Relaxed point defects in Al2BiP (I-42d)

Each is one defect in a periodic cell, named by the atoms that it adds and removes. Nearby atoms may have rearranged, and its site needn't be the most stable one. Unless it was free, the lattice is the bulk crystal's, which may come from another functional.

Li in place of one Al atom (Al23Bi12LiP12, charge -2), relaxed in r2SCAN+rVV10:
48
Lattice="2.9507 -8.8521 -5.8252 2.9507 8.8521 -5.8252 8.8521 -2.9507 5.8252" pbc="T T T"
Bi 5.87 -2.898 -8.775
P 8.878 -0.073 -8.649
Al 4.447 -4.685 -7.32
Al 7.409 -1.223 -7.256
Al 4.464 1.234 -7.329
P 5.923 -5.838 -5.933
Bi 8.859 -2.979 -5.77
P 5.893 -0.008 -5.837
P 5.878 5.912 -5.829
Bi 3.045 -8.732 -5.677
Al 12.994 -4.363 -4.459
Al 7.045 -4.465 -4.397
Al 4.683 -1.464 -4.375
Al 10.635 -1.474 -4.361
Al 7.108 1.485 -4.415
Al 4.687 4.449 -4.375
Li 4.987 -7.348 -4.34
Bi 3.037 -5.98 -3.036
P 5.92 2.959 -2.962
Bi 8.811 -5.931 -2.899
P 5.87 -2.964 -2.929
P 11.799 -2.959 -2.908
Bi 2.926 -0.001 -2.887
Bi 8.836 -0.005 -2.917
P 11.779 2.961 -2.906
Al 4.328 -4.163 -1.507
Al 10.313 -4.151 -1.467
Al 7.329 -1.762 -1.456
Al 4.418 1.828 -1.488
Al 10.311 1.763 -1.452
Al 7.373 4.153 -1.472
Al 10.37 -10.081 -1.405
Al 7.385 -7.756 -1.435
Al 1.378 -1.713 -1.38
Bi 5.906 -5.898 -0.066
P 8.891 -8.85 0.038
Bi 11.78 -5.913 -0.001
P 8.83 -2.954 -0.014
Bi 5.844 0.006 -0.006
Bi 11.793 -0.016 -0.008
P 8.825 2.942 -0.007
Al 7.643 -4.444 1.444
Al 10.067 -7.399 1.547
Al 4.097 -1.482 1.511
Al 10.022 -1.478 1.464
Al 7.629 1.468 1.45
Bi 5.924 -2.941 2.906
P 8.829 0.007 2.906

Li in place of one Al atom (Al23Bi12LiP12), relaxed in r2SCAN+rVV10:
48
Lattice="2.9507 -8.8521 -5.8252 2.9507 8.8521 -5.8252 8.8521 -2.9507 5.8252" pbc="T T T"
Bi 5.869 -2.881 -8.814
Bi 5.751 2.767 -8.734
P 8.868 -0.132 -8.578
Al 4.441 -4.658 -7.378
Al 7.378 -1.281 -7.214
Al 4.371 0.984 -7.247
P 5.873 -5.788 -5.935
Bi 3.029 2.97 -5.897
Bi 8.876 -3.002 -5.762
P 5.868 -0.079 -5.757
P 11.822 0.006 -5.789
Bi 8.867 2.914 -5.819
Bi 3.043 -8.511 -5.609
Al 13.015 -4.339 -4.502
Al 7.05 -4.458 -4.412
Al 10.629 -1.478 -4.364
Al 7.075 1.468 -4.373
Al 4.72 4.458 -4.356
Li 5.208 -7.363 -4.313
Al 4.626 -1.522 -4.318
Bi 8.775 -5.977 -2.934
P 5.864 -2.993 -2.925
P 11.747 -3.025 -2.929
Bi 8.831 -0.022 -2.921
Bi 2.901 0.083 -2.892
P 5.917 2.974 -2.941
Al 10.371 -9.973 -1.46
Al 4.424 -4.231 -1.493
Al 10.245 -4.206 -1.496
Al 7.306 -1.76 -1.462
Al 10.32 1.758 -1.497
Al 4.405 1.875 -1.463
Al 7.391 4.175 -1.489
Al 7.369 -7.758 -1.421
Al 1.467 -1.663 -1.349
P 8.818 -2.955 -0.052
P 8.861 2.964 -0.05
Bi 11.771 -5.917 -0.033
P 2.954 -2.957 -0.007
Bi 5.84 0.035 -0.031
Al 10.019 -1.48 1.388
Al 7.641 1.505 1.4
Al 10.035 -7.364 1.483
Al 7.673 -4.413 1.453
Al 4.125 -1.461 1.499
P 8.863 0.046 2.823
Bi 5.97 -2.916 2.923
P 8.884 -5.836 2.959

Li in place of one Al atom (Al23Bi12LiP12, charge -1, atomic moments summing to 0.6 μB), relaxed in r2SCAN+rVV10:
48
Lattice="2.9507 -8.8521 -5.8252 2.9507 8.8521 -5.8252 8.8521 -2.9507 5.8252" pbc="T T T"
Bi 5.877 -2.889 -8.795
Bi 5.876 2.816 -8.799
P 8.876 -0.106 -8.625
Al 4.443 -4.667 -7.351
Al 4.407 1.114 -7.284
Al 7.399 -1.249 -7.238
P 5.898 -5.811 -5.938
Bi 2.97 2.945 -5.854
Bi 8.867 -2.988 -5.772
P 5.885 -0.04 -5.807
P 11.827 0.006 -5.782
Bi 3.029 -8.63 -5.649
Al 12.997 -4.357 -4.467
Al 7.052 -4.461 -4.411
Al 4.653 -1.485 -4.356
Al 10.625 -1.478 -4.361
Al 7.088 1.474 -4.392
Al 4.7 4.45 -4.372
Li 5.103 -7.345 -4.319
P 5.915 2.967 -2.953
Bi 8.79 -5.952 -2.917
P 5.873 -2.97 -2.939
P 11.766 -2.991 -2.915
Bi 2.916 0.037 -2.892
Bi 8.833 -0.011 -2.917
Al 4.408 -4.195 -1.501
Al 10.273 -4.175 -1.478
Al 7.317 -1.758 -1.458
Al 10.316 1.757 -1.469
Al 4.409 1.85 -1.478
Al 7.38 4.161 -1.479
Al 10.361 -10.02 -1.431
Al 7.379 -7.762 -1.434
Al 1.432 -1.681 -1.361
Bi 5.918 -5.927 -0.024
Bi 11.775 -5.913 -0.022
P 2.947 -2.959 -0.016
P 8.821 -2.951 -0.029
Bi 5.839 0.021 -0.018
P 8.842 2.953 -0.027
Al 10.016 -1.476 1.434
Al 7.632 1.486 1.428
Al 10.053 -7.376 1.511
Al 7.664 -4.431 1.454
Al 4.118 -1.482 1.501
P 8.862 -5.865 2.95
Bi 5.95 -2.937 2.917
P 8.84 0.027 2.871
